Relaxed surfaces of Zr5Al2C3 (R-3m)

Miller indices refer to the conventional cell with roughly a = 3.3 Å, c = 52.0 Å. A slab's termination, or an adsorbate's site, needn't be the most stable one. Unless it was free, the lattice is the bulk crystal's, which may come from another functional.

A (0001) slab (2 Al, 3 C and 5 Zr atoms), relaxed in RPBE with the first 5 atoms held:
10
Lattice="3.3484 0 0 -1.6742 2.8998 0 0 0 29.9718" pbc="T T F"
Al 0 0 12.432
Zr 1.674 0.967 14.844
C 0 1.933 16.029
Zr 0 0 17.452
C 1.674 0.967 18.874
Zr 0 0 7.517
C 0 1.933 8.758
Zr 1.674 0.967 10.038
Zr 0 1.933 20.071
Al 0 0 22.399

A (0001) slab with H added as an adsorbate (6 Al, 9 C, 1 H and 15 Zr atoms), relaxed in RPBE with the first 21 atoms held:
31
Lattice="0 5.7996 0 -5.0226 2.8998 0 0 0 29.9718" pbc="T T F"
Al 0 0 6.322
Al -1.674 2.9 6.322
Al -3.348 5.8 6.322
Zr -3.348 1.933 8.65
Zr 0 1.933 8.65
Zr -1.674 4.833 8.65
C -1.674 0.967 9.847
C -3.348 3.866 9.847
C 0 3.866 9.847
Zr 0 0 11.27
Zr -1.674 2.9 11.27
Zr -3.348 5.8 11.27
C -3.348 1.933 12.693
C 0 1.933 12.693
C -1.674 4.833 12.693
Zr -1.674 0.967 13.877
Zr -3.348 3.866 13.877
Zr 0 3.866 13.877
Al 0 0 16.29
Al -1.674 2.9 16.29
Al -3.348 5.8 16.29
Zr -1.675 0.967 18.685
Zr -3.349 3.867 18.685
Zr -0.001 3.867 18.658
C -0.001 1.947 19.957
C -1.663 4.827 19.957
C -3.361 7.726 19.957
Zr -1.642 2.919 21.189
Zr -3.382 5.819 21.189
Zr -0.001 5.762 21.189
H -0.001 3.867 22.219

A (0001) slab with H added as an adsorbate (6 Al, 9 C, 1 H and 15 Zr atoms), relaxed in RPBE with the first 21 atoms held:
31
Lattice="0 5.7996 0 -5.0226 2.8998 0 0 0 29.9718" pbc="T T F"
Al 0 0 6.322
Al -1.674 2.9 6.322
Al -3.348 5.8 6.322
Zr -3.348 1.933 8.65
Zr 0 1.933 8.65
Zr -1.674 4.833 8.65
C -1.674 0.967 9.847
C -3.348 3.866 9.847
C 0 3.866 9.847
Zr 0 0 11.27
Zr -1.674 2.9 11.27
Zr -3.348 5.8 11.27
C -3.348 1.933 12.693
C 0 1.933 12.693
C -1.674 4.833 12.693
Zr -1.674 0.967 13.877
Zr -3.348 3.866 13.877
Zr 0 3.866 13.877
Al 0 0 16.29
Al -1.674 2.9 16.29
Al -3.348 5.8 16.29
Zr -1.675 0.986 18.685
Zr -3.366 3.856 18.685
Zr -5.006 6.756 18.685
C -1.675 4.833 19.876
C -0.001 1.933 19.99
C -3.349 7.732 19.99
Zr -1.674 2.962 21.209
Zr -3.295 5.769 21.209
Zr -0.054 5.768 21.209
H -1.675 4.833 22.401

A (0001) slab with OH added as an adsorbate (6 Al, 9 C, 1 H, 1 O and 15 Zr atoms), relaxed in RPBE with the first 21 atoms held:
32
Lattice="0 5.7996 0 -5.0226 2.8998 0 0 0 29.9718" pbc="T T F"
Al 0 0 6.322
Al -1.674 2.9 6.322
Al -3.348 5.8 6.322
Zr -3.348 1.933 8.65
Zr 0 1.933 8.65
Zr -1.674 4.833 8.65
C -1.674 0.967 9.847
C -3.348 3.866 9.847
C 0 3.866 9.847
Zr 0 0 11.27
Zr -1.674 2.9 11.27
Zr -3.348 5.8 11.27
C -3.348 1.933 12.693
C 0 1.933 12.693
C -1.674 4.833 12.693
Zr -1.674 0.967 13.877
Zr -3.348 3.866 13.877
Zr 0 3.866 13.877
Al 0 0 16.29
Al -1.674 2.9 16.29
Al -3.348 5.8 16.29
Zr -1.674 0.967 18.641
Zr -3.349 3.867 18.667
Zr 0 3.867 18.667
C -3.335 1.926 19.953
C -0.014 1.926 19.953
C -1.674 4.849 19.953
Zr -0.042 0.024 21.187
Zr -1.674 2.851 21.187
Zr -3.307 5.825 21.187
O -1.674 0.967 22.532
H -1.673 0.969 23.5

A (0001) slab with OH added as an adsorbate (6 Al, 9 C, 1 H, 1 O and 15 Zr atoms), relaxed in RPBE with the first 21 atoms held:
32
Lattice="0 5.7996 0 -5.0226 2.8998 0 0 0 29.9718" pbc="T T F"
Al 0 0 6.322
Al -1.674 2.9 6.322
Al -3.348 5.8 6.322
Zr -3.348 1.933 8.65
Zr 0 1.933 8.65
Zr -1.674 4.833 8.65
C -1.674 0.967 9.847
C -3.348 3.866 9.847
C 0 3.866 9.847
Zr 0 0 11.27
Zr -1.674 2.9 11.27
Zr -3.348 5.8 11.27
C -3.348 1.933 12.693
C 0 1.933 12.693
C -1.674 4.833 12.693
Zr -1.674 0.967 13.877
Zr -3.348 3.866 13.877
Zr 0 3.866 13.877
Al 0 0 16.29
Al -1.674 2.9 16.29
Al -3.348 5.8 16.29
Zr -1.652 0.953 18.685
Zr -3.35 3.893 18.685
Zr -0.024 3.853 18.685
C -3.35 7.733 19.887
C -0.001 1.934 19.977
C -1.675 4.833 19.977
Zr -4.975 2.873 21.209
Zr -1.725 2.872 21.209
Zr -3.349 5.856 21.209
O -3.351 7.733 22.599
H -3.351 1.936 23.57

A (0001) slab with CO added as an adsorbate (8 Al, 13 C, 1 O and 20 Zr atoms), relaxed in r2SCAN with the first 20 atoms held:
42
Lattice="6.6588 0 0 -3.3294 5.7667 0 0 0 29.8826" pbc="T T F"
Al 0 0 6.329
Al 3.329 0 6.329
Al -1.665 2.883 6.329
Al 1.665 2.883 6.329
Zr 0 1.922 8.628
Zr 3.329 1.922 8.628
Zr -1.665 4.806 8.628
Zr 1.665 4.806 8.628
C 1.665 0.961 9.824
C 4.994 0.961 9.824
C 0 3.844 9.824
C 3.329 3.844 9.824
Zr 0 0 11.24
Zr 3.329 0 11.24
Zr -1.665 2.883 11.24
Zr 1.665 2.883 11.24
C 0 1.922 12.656
C 3.329 1.922 12.656
C -1.665 4.806 12.656
C 1.665 4.806 12.656
Zr 1.664 0.96 13.843
Zr 4.995 0.96 13.843
Zr 0 3.845 13.841
Zr 3.329 3.844 13.85
Al 0 0.019 16.219
Al -1.619 2.878 16.222
Al 1.619 2.878 16.222
Al 0 5.755 16.228
Zr 3.329 3.836 18.549
Zr 1.645 0.956 18.585
Zr 5.014 0.956 18.585
Zr 0 3.843 18.592
C 3.329 1.91 19.8
C -1.649 4.813 19.846
C 1.649 4.813 19.846
C 0 1.926 19.856
Zr 3.329 0.064 21.092
Zr 1.679 2.899 21.111
Zr 4.98 2.899 21.111
Zr 3.329 5.649 21.141
C 3.329 3.852 22.362
O 3.329 2.555 22.67

A (0001) slab with CO added as an adsorbate (8 Al, 13 C, 1 O and 20 Zr atoms), relaxed in r2SCAN with the first 20 atoms held:
42
Lattice="6.6588 0 0 -3.3294 5.7667 0 0 0 29.8826" pbc="T T F"
Al 0 0 6.329
Al 3.329 0 6.329
Al -1.665 2.883 6.329
Al 1.665 2.883 6.329
Zr 0 1.922 8.628
Zr 3.329 1.922 8.628
Zr -1.665 4.806 8.628
Zr 1.665 4.806 8.628
C 1.665 0.961 9.824
C 4.994 0.961 9.824
C 0 3.844 9.824
C 3.329 3.844 9.824
Zr 0 0 11.24
Zr 3.329 0 11.24
Zr -1.665 2.883 11.24
Zr 1.665 2.883 11.24
C 0 1.922 12.656
C 3.329 1.922 12.656
C -1.665 4.806 12.656
C 1.665 4.806 12.656
Zr 3.33 3.845 13.822
Zr 1.667 0.96 13.851
Zr 4.991 0.96 13.858
Zr 0 3.847 13.851
Al 1.788 2.955 16.23
Al 4.885 2.99 16.227
Al 3.367 5.619 16.227
Al -0.053 5.736 16.208
Zr 4.989 0.958 18.544
Zr 1.675 0.962 18.561
Zr 3.321 3.84 18.642
Zr 0.006 3.852 18.561
C -0.02 1.911 19.712
C 3.328 1.885 19.881
C -1.626 4.828 19.87
C 1.631 4.823 19.881
Zr 0.006 0.007 21.096
Zr 3.379 0.029 21.089
Zr -1.655 2.884 21.096
Zr 1.534 2.808 21.153
C -0.011 1.916 22.4
O 5.484 1.244 22.556

A (0 1 -1 11) slab (20 Al, 30 C and 50 Zr atoms), relaxed in r2SCAN:
100
Lattice="6.6588 0 0 1.6647 20.2346 0 0 0 27.2924" pbc="T T F"
C 4.928 1.664 7.796
Zr 1.678 14.37 8.524
Zr 4.993 14.368 8.516
C 3.337 12.914 8.63
C 6.666 12.921 8.607
Zr 3.336 19.993 8.587
Zr 6.631 19.957 8.572
C 3.344 9.54 8.811
C 6.675 9.538 8.823
Zr 1.674 11.224 8.848
Zr 6.58 2.414 8.945
Zr 5.003 11.225 8.853
Zr 3.358 2.463 8.969
Al 1.265 5.089 8.96
Zr 1.67 8.092 9.025
Zr 5.011 8.095 9.018
Al 5.151 5.094 9.079
Al 3.333 16.787 9.145
Al 6.655 16.67 9.352
C 3.315 0.343 9.942
C 6.653 0.305 9.923
Zr 3.335 12.948 10.948
Zr 6.663 12.976 10.939
Zr 1.674 18.472 10.962
Zr 4.975 18.479 10.957
C 1.667 11.396 11.094
C 5.005 11.4 11.097
Zr 3.336 9.701 11.221
Zr 6.664 9.712 11.221
Al 5.037 3.739 11.302
Al 1.537 3.794 11.271
C 1.672 8 11.254
C 4.993 8.001 11.259
Al 1.746 15.457 11.327
Al 4.921 15.459 11.325
Zr 1.654 0.891 11.445
Zr 3.328 6.432 11.383
Zr 6.66 6.472 11.444
Zr 4.992 0.849 11.47
C 3.324 19.073 12.449
C 6.659 19.054 12.451
Zr 1.666 11.405 13.357
Zr 4.997 11.408 13.362
Zr 3.329 16.966 13.39
Zr 6.662 16.95 13.362
Al 3.336 2.429 13.47
Al 6.653 2.431 13.484
Zr 1.674 8.181 13.649
Zr 4.985 8.185 13.643
C 3.33 9.896 13.61
C 6.66 9.881 13.58
C 3.329 6.47 13.682
C 6.657 6.484 13.712
Al 3.323 13.937 13.822
Al 6.664 13.935 13.808
Zr 1.662 4.957 13.93
Zr 4.993 4.96 13.936
Zr 1.662 19.65 13.93
Zr 4.994 19.634 13.903
C 1.665 17.546 14.841
C 5 17.527 14.843
Zr 6.658 9.893 15.848
Zr 1.666 15.516 15.822
Zr 5.004 15.474 15.847
Zr 3.33 9.933 15.91
Al 1.738 0.907 15.968
Al 4.913 0.908 15.965
C 1.666 8.364 16.034
C 4.986 8.365 16.038
Al 1.622 12.626 15.991
Al 5.122 12.572 16.021
Zr 3.323 6.664 16.072
Zr 6.654 6.653 16.071
C 1.654 4.966 16.196
C 4.992 4.97 16.198
Zr 3.324 3.417 16.345
Zr 3.348 18.121 16.336
Zr 6.65 18.128 16.33
Zr 6.654 3.389 16.353
C 3.344 16.022 17.351
C 6.664 16.06 17.369
Al 1.668 19.93 17.941
Al 4.99 19.813 18.147
Al 1.507 11.272 18.214
Zr 1.648 8.27 18.274
Zr 4.989 8.273 18.267
Al 5.394 11.276 18.332
Zr 3.3 13.902 18.323
Zr 6.738 13.951 18.348
Zr 1.656 5.141 18.439
Zr 4.984 5.142 18.444
C 3.315 6.826 18.481
C 6.642 6.828 18.47
C 6.652 3.444 18.685
C 3.322 3.452 18.662
Zr 1.692 16.643 18.72
Zr 4.987 16.607 18.705
Zr 1.666 1.998 18.777
Zr 4.981 1.995 18.768
C 1.731 14.702 19.496

A (02-27) slab (16 Al, 24 C and 40 Zr atoms), relaxed in r2SCAN with the first 37 atoms held:
80
Lattice="3.3294 0 0 1.6647 35.1558 0 0 0 28.6733" pbc="T T F"
Zr 3.329 6.489 11.727
Al 1.665 21.648 11.745
Zr 1.665 13.831 12.179
Zr 3.329 19.118 12.231
Zr 1.665 34.052 12.205
Al 3.329 11.3 12.665
Zr 1.665 26.46 12.683
C 1.665 7.547 12.913
C 1.665 17.772 12.948
C 3.329 32.479 12.877
Zr 3.329 23.791 13.142
Al 3.329 3.794 13.16
Zr 1.665 1.264 13.646
Zr 3.329 16.198 13.62
Zr 1.665 31.133 13.594
Zr 3.329 8.606 14.098
Al 3.329 28.602 14.08
C 1.665 14.625 14.293
C 1.665 24.849 14.328
C 1.665 35.074 14.363
Zr 1.665 5.937 14.557
Al 3.329 21.097 14.575
Zr 3.329 13.279 15.009
Zr 3.329 33.5 15.035
Zr 1.665 18.566 15.061
Al 1.665 10.749 15.495
Zr 3.329 25.908 15.513
C 3.329 6.996 15.743
C 1.665 31.927 15.708
C 3.329 17.22 15.778
Al 1.665 3.243 15.99
Zr 1.665 23.239 15.972
Zr 3.329 30.581 16.424
Zr 3.329 0.712 16.476
Zr 1.665 15.647 16.45
Zr 1.665 8.054 16.928
Al 1.665 28.051 16.91
Zr 1.665 2.331 8.166
C 3.329 0.95 8.653
Al 3.329 4.644 8.747
Zr 1.665 6.987 9.062
Zr 1.665 19.569 9.493
Al 3.329 22.038 9.525
Zr 3.329 34.616 9.471
C 3.329 8.153 10.041
C 1.665 33.03 10.048
C 3.329 18.244 10.078
Zr 1.665 24.335 10.406
Zr 3.329 31.713 10.747
Zr 3.329 1.842 10.831
Al 1.665 4.248 10.827
Zr 1.665 16.732 10.906
Zr 1.665 9.149 11.264
C 1.665 0.417 11.526
C 3.329 15.172 11.468
C 3.329 25.349 11.476
Al 1.665 29.169 11.571
C 3.329 14.129 17.131
C 3.329 24.268 17.129
C 3.329 34.52 17.189
Al 1.665 20.584 17.256
Zr 3.329 5.394 17.391
Al 3.329 10.296 17.827
Zr 1.665 12.702 17.822
Zr 1.665 32.954 17.75
Zr 3.329 17.992 17.914
Zr 1.665 25.378 18.285
C 1.665 6.39 18.615
C 1.665 16.669 18.61
C 3.329 31.422 18.577
Zr 3.329 22.727 18.791
Zr 3.329 15.086 19.183
Zr 1.665 30.092 19.169
Al 3.329 27.627 19.299
Zr 3.329 7.556 19.593
Al 1.665 9.898 19.907
C 1.665 13.592 20.001
C 1.665 23.772 20.046
Zr 3.329 12.211 20.488
Zr 3.329 24.938 20.877

A (01-18) slab (8 Al, 12 C and 20 Zr atoms), relaxed in r2SCAN:
40
Lattice="3.3294 0 0 0 18.8888 0 0 0 25.6872" pbc="T T F"
Zr 0 18.821 7.667
Zr 1.665 13.726 8.276
C 0 12.301 8.56
C 1.665 0.907 8.694
Al 0 16.062 8.799
Zr 1.665 10.651 9.011
C 0 8.984 9.201
Zr 1.665 7.54 9.59
Al 0 4.845 9.793
Zr 0 1.84 10.068
Zr 1.665 18.026 10.219
Zr 0 12.678 10.859
Al 1.665 15.167 10.999
C 1.665 11.149 11.207
C 0 0.037 11.532
Zr 0 9.495 11.548
C 1.665 7.826 11.823
Al 1.665 3.764 11.93
Zr 0 6.349 12.247
Zr 1.665 0.849 12.845
Zr 0 16.976 12.842
Zr 1.665 11.476 13.44
Al 0 14.061 13.757
C 0 9.999 13.864
Zr 1.665 8.329 14.139
C 1.665 17.788 14.155
C 0 6.676 14.48
Al 0 2.658 14.688
Zr 1.665 5.147 14.828
Zr 0 18.688 15.468
Zr 1.665 15.985 15.62
Al 1.665 12.98 15.894
Zr 0 10.285 16.098
C 1.665 8.841 16.486
Zr 0 7.173 16.676
Al 1.665 1.763 16.888
C 0 16.918 16.993
C 1.665 5.524 17.127
Zr 0 4.099 17.411
Zr 1.665 17.892 18.02

A (02-21) slab (16 Al, 24 C and 40 Zr atoms), relaxed in r2SCAN with the first 44 atoms held:
80
Lattice="3.3294 0 0 -1.6647 34.5195 0 0 0 29.6801" pbc="T T F"
C 1.665 15.697 11.712
Zr 1.665 19.711 11.823
Zr 1.665 24.47 11.956
Al 1.665 29.371 12.092
Zr 1.665 34.359 12.231
Al 0 4.828 12.37
Zr 0 9.728 12.507
Zr 0 14.488 12.639
C 0 18.501 12.751
C 0 25.709 12.952
C 0 32.917 13.153
Zr 1.665 2.411 13.264
Zr 1.665 7.171 13.397
Al 1.665 12.071 13.533
Zr 1.665 17.059 13.672
Al 1.665 22.047 13.811
Zr 1.665 26.948 13.948
Zr 1.665 31.707 14.08
C 0 1.201 14.192
C 0 8.409 14.393
C 0 15.617 14.594
Zr 0 19.631 14.706
Zr 0 24.39 14.838
Al 0 29.29 14.975
Zr 0 34.279 15.114
Al 1.665 4.748 15.252
Zr 1.665 9.648 15.389
Zr 1.665 14.407 15.522
C 1.665 18.421 15.633
C 1.665 25.629 15.834
C 1.665 32.837 16.035
Zr 0 2.331 16.147
Zr 0 7.09 16.279
Al 0 11.99 16.416
Zr 0 16.979 16.555
Al 0 21.967 16.694
Zr 0 26.867 16.83
Zr 0 31.627 16.963
C 1.665 1.121 17.074
C 1.665 8.329 17.275
C 1.665 15.537 17.476
Zr 1.665 19.55 17.588
Zr 1.665 24.31 17.72
Al 1.665 29.21 17.857
Zr 1.665 2.633 7.792
C 0 1.383 8.368
Zr 0 19.762 9.111
Zr 0 24.513 9.246
Al 1.665 22.146 9.306
Zr 0 34.503 9.451
C 1.665 18.487 9.822
Al 1.665 4.931 9.886
C 1.665 25.826 10.017
C 1.665 33.033 10.247
Zr 0 2.53 10.441
Zr 0 7.27 10.604
Zr 0 17.148 10.894
Zr 0 27.011 11.061
Zr 0 31.829 11.147
C 1.665 1.234 11.324
Al 0 22.101 11.427
C 1.665 8.509 11.466
Al 0 4.747 17.849
Zr 1.665 34.203 17.886
Zr 0 9.587 18.267
Zr 0 14.282 18.398
C 0 18.336 18.5
Al 1.665 11.926 18.813
C 0 25.516 18.757
C 0 32.83 18.941
Zr 1.665 7.027 19.147
Zr 1.665 16.871 19.325
Zr 1.665 26.761 19.605
Zr 1.665 31.62 19.737
Al 0 29.168 20.094
C 0 8.198 20.193
C 0 15.534 20.393
Al 0 11.876 20.927
Zr 1.665 9.511 20.976
Zr 1.665 14.261 21.112

A (10-17) slab (16 Al, 24 C and 40 Zr atoms), relaxed in r2SCAN:
80
Lattice="6.6588 0 0 -1.6647 18.5184 0 0 0 25.843" pbc="T T F"
Zr 3.33 13.462 7.674
Zr 4.957 16.449 7.69
Zr 1.713 16.484 7.704
Zr 4.989 3.108 8.542
Zr 1.652 3.026 8.615
C 0.007 15.67 8.699
Al 6.538 0.675 8.833
C 3.331 15.423 8.771
Al 3.425 0.71 8.929
C -0.015 4.547 8.896
C 3.323 4.547 8.88
C 1.839 12.57 8.869
C 4.821 12.56 8.871
Zr 1.656 6.027 9.374
Zr 4.984 6.085 9.392
Al 0.197 8.692 9.625
Al 3.024 8.661 9.632
Zr 0.004 11.74 9.794
Zr 3.32 11.632 10.139
Zr 1.663 14.468 10.18
Zr 4.995 14.463 10.183
Zr 3.333 17.185 10.319
Zr -0.005 17.263 10.313
Al 5.037 1.508 11.174
Zr -0.014 4.039 11.203
Zr 3.337 4.033 11.183
Al 1.635 1.538 11.269
C 0.001 13.387 11.458
C 1.671 5.559 11.585
C 4.985 5.597 11.575
C 3.328 13.411 11.56
C 1.654 16.4 11.601
C 5.005 16.405 11.606
Al 5.099 9.648 11.74
Al 1.579 9.713 11.927
Zr 0.013 7.081 12.037
Zr 3.321 7.114 12.036
Zr 1.646 12.596 12.81
Zr 5.013 12.582 12.794
Zr -0.002 15.383 12.907
Zr 3.331 15.368 12.936
Zr 1.684 18.155 13.033
Zr 4.975 18.17 13.049
Zr 1.673 5.119 13.807
Zr 4.981 5.152 13.806
Al 3.415 2.521 13.916
Al -0.105 2.585 14.103
C 4.984 14.347 14.237
C 1.675 14.352 14.242
C 0.009 6.636 14.268
C 3.323 6.674 14.258
C 0.001 17.34 14.283
C 3.329 17.365 14.385
Zr 5.008 8.194 14.64
Al 3.359 10.695 14.574
Zr 1.658 8.2 14.66
Al -0.043 10.725 14.669
Zr 3.334 13.489 15.53
Zr -0.004 13.567 15.524
Zr 1.674 0.602 15.704
Zr 1.667 16.284 15.663
Zr 4.993 16.289 15.66
Zr 4.99 0.493 16.049
Al 4.797 3.541 16.218
Al 1.97 3.572 16.211
Zr 0.01 6.148 16.451
Zr 3.338 6.207 16.469
C 5.009 7.686 16.947
Al 1.569 11.524 16.914
C 1.671 7.687 16.963
Al 5.115 11.558 17.01
C -1.491 18.192 16.972
C 1.49 18.181 16.974
C 3.322 15.082 17.144
C -0.002 15.329 17.072
Zr 3.342 9.207 17.228
Zr 0.005 9.125 17.301
Zr 1.616 14.268 18.139
Zr 5.031 14.302 18.153
Zr -0.001 17.29 18.169

A (0 1 -1 20) slab (12 Al, 18 C and 30 Zr atoms), relaxed in r2SCAN with the first 22 atoms held:
60
Lattice="3.3294 0 0 0 25.8294 0 0 0 25.9305" pbc="T T F"
Zr 1.665 13.976 10.727
Zr 0 5.497 11.352
C 1.665 7.002 11.591
Zr 0 23.854 11.66
Al 0 16.288 11.864
Zr 0 8.663 12.002
C 0 21.578 12.002
Al 0 1.038 12.14
Zr 0 19.302 12.344
C 1.665 10.324 12.414
Zr 0 11.83 12.653
Zr 1.665 3.351 13.278
C 0 4.857 13.517
Zr 1.665 21.708 13.586
Al 1.665 14.142 13.79
Zr 1.665 6.518 13.928
C 1.665 19.432 13.928
Al 1.665 24.722 14.066
C 0 8.178 14.34
Zr 1.665 17.156 14.27
Zr 1.665 9.684 14.579
Zr 0 1.205 15.204
Zr 0 9.862 7.534
C 1.665 11.289 7.745
Zr 0 2.094 7.84
Zr 0 12.932 8.239
C 0 0.046 8.333
Al 0 4.992 8.486
C 1.665 14.614 8.474
Zr 0 23.723 8.547
Zr 0 16.049 8.812
Al 0 19.437 8.878
Zr 1.665 7.604 9.423
C 0 9.127 9.627
Zr 1.665 0.219 9.779
C 1.665 23.728 10.026
Zr 1.665 10.796 10.104
Al 1.665 3.201 10.16
Al 1.665 17.932 10.346
C 0 12.451 10.447
Zr 1.665 21.428 10.423
C 1.665 2.73 15.484
Zr 0 19.582 15.507
Al 0 23.078 15.585
Zr 0 4.385 15.826
Al 0 11.98 15.77
C 0 17.283 15.904
Zr 0 14.962 16.152
C 1.665 6.054 16.304
Zr 0 7.577 16.508
Al 1.665 21.574 17.052
Zr 1.665 24.961 17.118
Al 1.665 10.189 17.444
Zr 1.665 17.287 17.383
C 0 0.567 17.456
C 1.665 15.135 17.598
Zr 1.665 2.248 17.692
Zr 1.665 13.087 18.091
C 0 3.892 18.185
Zr 1.665 5.319 18.396

A (0 1 -1 17) slab (20 Al, 30 C and 50 Zr atoms), relaxed in r2SCAN with the first 38 atoms held:
100
Lattice="6.6588 0 0 1.6647 23.7619 0 0 0 25.4677" pbc="T T F"
C 3.329 5.625 10.916
C 6.659 5.625 10.916
Zr 1.665 7.145 11.032
Zr 4.994 7.145 11.032
Zr 3.329 17.066 11.162
Zr 6.659 17.066 11.162
Al 3.329 20.109 11.396
Al 6.659 20.109 11.396
C 3.329 14.825 11.687
C 6.659 14.825 11.687
Al 3.329 9.542 11.978
Al 6.659 9.542 11.978
Zr 3.329 12.585 12.212
Zr 6.659 12.585 12.212
Zr 1.665 22.506 12.342
Zr 4.994 22.506 12.342
C 1.665 0.264 12.458
C 4.994 0.264 12.458
Zr 3.329 1.953 12.734
Zr 6.659 1.953 12.734
C 1.665 3.642 13.009
C 4.994 3.642 13.009
Zr 3.329 5.162 13.125
Zr 6.659 5.162 13.125
Zr 1.665 15.084 13.255
Zr 4.994 15.084 13.255
Al 1.665 18.127 13.49
Al 4.994 18.127 13.49
C 1.665 12.843 13.781
C 4.994 12.843 13.781
Al 1.665 7.559 14.072
Al 4.994 7.559 14.072
Zr 1.665 10.602 14.306
Zr 4.994 10.602 14.306
Zr 3.329 20.523 14.436
Zr 6.659 20.523 14.436
C 1.665 22.044 14.552
C 4.994 22.044 14.552
C 6.653 18.454 7.689
Zr 6.653 16.424 8.106
Zr 3.333 16.503 8.137
Zr 3.336 2.794 8.196
Zr 6.652 2.795 8.197
C 1.665 4.228 8.286
C 4.994 4.232 8.286
Zr 3.33 5.91 8.653
Zr 6.658 5.91 8.653
C 1.665 7.601 8.737
C 4.994 7.601 8.74
Al 3.145 12.45 8.731
Al 6.832 12.489 8.724
Zr 1.625 18.994 8.948
Zr 3.327 9.058 8.963
Zr 6.66 9.056 8.968
Zr 5.029 18.993 8.956
Al 1.93 21.923 9.533
Al 4.725 21.921 9.533
C 1.664 16.794 9.571
C 4.994 16.78 9.578
Zr 4.985 14.505 10.142
Zr 4.994 0.7 10.248
Al 5 11.153 10.214
Zr 1.674 14.548 10.151
Zr 1.665 0.725 10.266
C 3.341 2.251 10.342
C 6.647 2.251 10.342
Al 1.655 10.999 10.401
Zr 1.665 3.937 10.677
Zr 4.994 3.935 10.677
Zr 3.329 23.733 14.79
Zr 6.658 23.731 14.791
C 3.318 1.655 15.126
C 6.671 1.655 15.126
Al 6.669 16.669 15.066
Zr 1.665 3.206 15.22
Zr 4.994 3.182 15.202
Zr 6.649 13.121 15.316
Zr 3.338 13.163 15.325
Al 3.323 16.516 15.254
Al 3.598 5.747 15.935
Al 6.394 5.745 15.934
C 3.329 10.889 15.889
C 6.659 10.874 15.897
Zr 3.294 8.676 16.511
Zr 6.698 8.675 16.52
Zr 1.663 18.612 16.499
Zr 4.996 18.61 16.505
Al 1.491 15.179 16.743
Al 5.179 15.218 16.737
C 3.329 20.067 16.727
C 6.659 20.067 16.731
Zr 1.665 21.759 16.815
Zr 4.993 21.759 16.815
C 3.33 23.436 17.182
C 6.658 23.441 17.182
Zr 3.323 1.112 17.271
Zr 6.666 1.112 17.271
Zr 4.991 11.165 17.331
Zr 1.671 11.244 17.361
C 1.671 9.214 17.778

A (0 1 -1 17) slab (10 Al, 15 C and 25 Zr atoms), relaxed in r2SCAN with the first 19 atoms held:
50
Lattice="3.3294 0 0 1.6647 23.7619 0 0 0 25.3378" pbc="T T F"
Al 1.665 4.278 10.741
C 3.329 22.756 11.032
Al 3.329 17.472 11.323
Zr 3.329 20.515 11.557
Zr 3.329 6.675 11.687
C 1.665 8.195 11.803
Zr 3.329 9.884 12.079
C 1.665 11.572 12.354
Zr 3.329 13.093 12.47
Zr 1.665 23.014 12.6
Al 3.329 2.295 12.834
C 1.665 20.773 13.125
Al 1.665 15.49 13.416
Zr 1.665 18.532 13.651
Zr 1.665 4.692 13.781
C 3.329 6.212 13.897
Zr 1.665 7.901 14.172
C 3.329 9.59 14.448
Zr 1.665 11.11 14.564
Zr 3.329 10.722 7.533
C 1.665 12.159 7.637
Zr 3.329 13.834 8.016
C 1.665 15.518 8.135
Zr 3.329 16.97 8.35
Zr 3.329 2.993 8.501
Al 3.329 5.929 8.887
C 3.329 1.003 9.162
Al 1.665 19.173 9.482
Zr 1.665 22.591 9.546
Zr 1.665 8.627 9.594
C 3.329 10.157 9.678
Zr 1.665 11.865 10.018
C 3.329 13.538 10.246
Zr 1.665 15.1 10.423
Zr 1.665 1.273 10.595
Al 1.665 0.807 14.468
Zr 3.329 21.044 14.692
C 3.33 18.793 15.27
Al 3.33 13.509 15.567
Zr 3.33 16.508 15.708
Zr 3.329 2.8 15.866
Al 1.665 23.165 16.046
C 1.665 4.246 16.081
Zr 3.329 5.973 16.173
C 1.665 7.623 16.548
Zr 3.329 9.117 16.648
Zr 1.665 18.929 16.749
C 1.666 16.801 17.132
Al 1.665 11.868 17.374
Zr 1.666 14.805 17.795
